Relaxed surfaces of CaBiF6 (R-3)

Miller indices refer to the conventional cell with roughly a = 5.6 Å, c = 15.6 Å. A slab's termination, or an adsorbate's site, needn't be the most stable one. Unless it was free, the lattice is the bulk crystal's, which may come from another functional.

A (0001) slab (3 Bi, 3 Ca and 18 F atoms, net moment 1 μB), relaxed in r2SCAN with the first 8 atoms held:
24
Lattice="5.6023 0 0 -2.8011 4.8517 0 0 0 29.2912" pbc="T T F"
F 1.796 0.214 12.717
F 4.519 1.448 12.717
F 2.089 3.19 12.717
Bi 2.801 1.617 13.971
F 3.514 0.045 15.226
F 1.083 1.786 15.226
F 3.807 3.021 15.226
Ca 0 3.234 16.575
F -0.934 1.8 7.871
F 1.71 3.142 7.871
F -0.775 4.761 7.871
Bi 0 3.234 8.838
F 0.665 1.796 10.15
F -1.578 3.378 10.15
F 0.913 4.53 10.15
Ca 0 0 11.372
F 2.266 0.06 17.947
F 4.418 1.932 17.947
F 1.72 2.86 17.947
Bi 0 0 18.617
Ca 2.801 1.617 19.583
F 0.697 1.381 20.076
F -1.953 3.558 20.076
F 1.256 4.764 20.076

A (01-12) slab (3 Bi, 3 Ca and 18 F atoms, net moment 3 μB), relaxed in r2SCAN:
24
Lattice="5.6023 0 0 0 6.1294 0 0 0 27.2582" pbc="T T F"
F 4.854 0.305 7.549
F 1.114 2.272 8.932
F 1.764 5.419 8.971
Bi 0.03 0.478 9.435
Ca 2.789 3.564 9.603
F 3.953 1.717 9.961
F 4.613 4.783 9.978
F 0.682 0.73 11.489
F 2.028 3.841 11.653
F 4.498 2.907 13.076
F 3.808 5.873 13.09
Ca 0 1.009 13.629
Bi 2.801 4.074 13.629
F 1.795 2.275 14.168
F 1.104 5.24 14.182
F 3.575 4.306 15.605
F 4.92 1.288 15.769
F 1.649 0.301 17.297
F 0.989 3.364 17.28
Ca 2.813 4.584 17.656
Bi 5.572 1.54 17.824
F 3.838 2.728 18.287
F 4.488 5.875 18.326
F 0.748 1.713 19.709

A (11-23) slab (5 Bi, 5 Ca and 30 F atoms, net moment 3 μB), relaxed in r2SCAN with the first 15 atoms held:
40
Lattice="6.1294 0 0 2.5602 9.3596 0 0 0 27.8473" pbc="T T F"
F 3.838 0.405 12.444
F 4.827 3.885 12.375
F 1.66 4.53 12.679
Ca 3.569 5.73 12.69
F 5.479 6.931 12.702
F 0.741 1.696 12.937
F 2.311 7.576 13.005
Bi 6.634 8.245 13.924
F 4.827 8.915 14.842
F 3.838 5.435 14.91
F 5.229 0.2 15.146
Ca 1.009 1.401 15.157
F 2.919 2.601 15.168
F 6.87 6.726 15.404
F 5.88 3.246 15.472
F 4.205 6.941 7.818
F 7.586 6.309 8.381
F 6.681 8.969 8.402
Bi 2.636 7.938 8.963
Ca 5.664 6.78 9.434
F 6.127 4.672 10.049
F 4.529 8.706 10.15
Ca 3.63 0.724 10.253
F 5.643 1.736 10.25
F 3.502 6.372 10.411
F 2.324 2.569 10.505
F 7.26 7.921 10.628
Bi 6.641 3.199 11.464
Bi 4.091 3.909 16.428
F 3.283 7.334 17.044
F 0.969 0.695 17.396
F 2.327 4.694 17.44
F 5.398 5.232 17.535
Ca 7.199 6.501 17.574
F 5.811 8.407 17.675
F 4.252 2.375 17.78
Bi 3.988 8.471 18.568
F 8.217 8.047 19.171
F 4.674 6.933 19.615
F 1.809 0.379 20.012
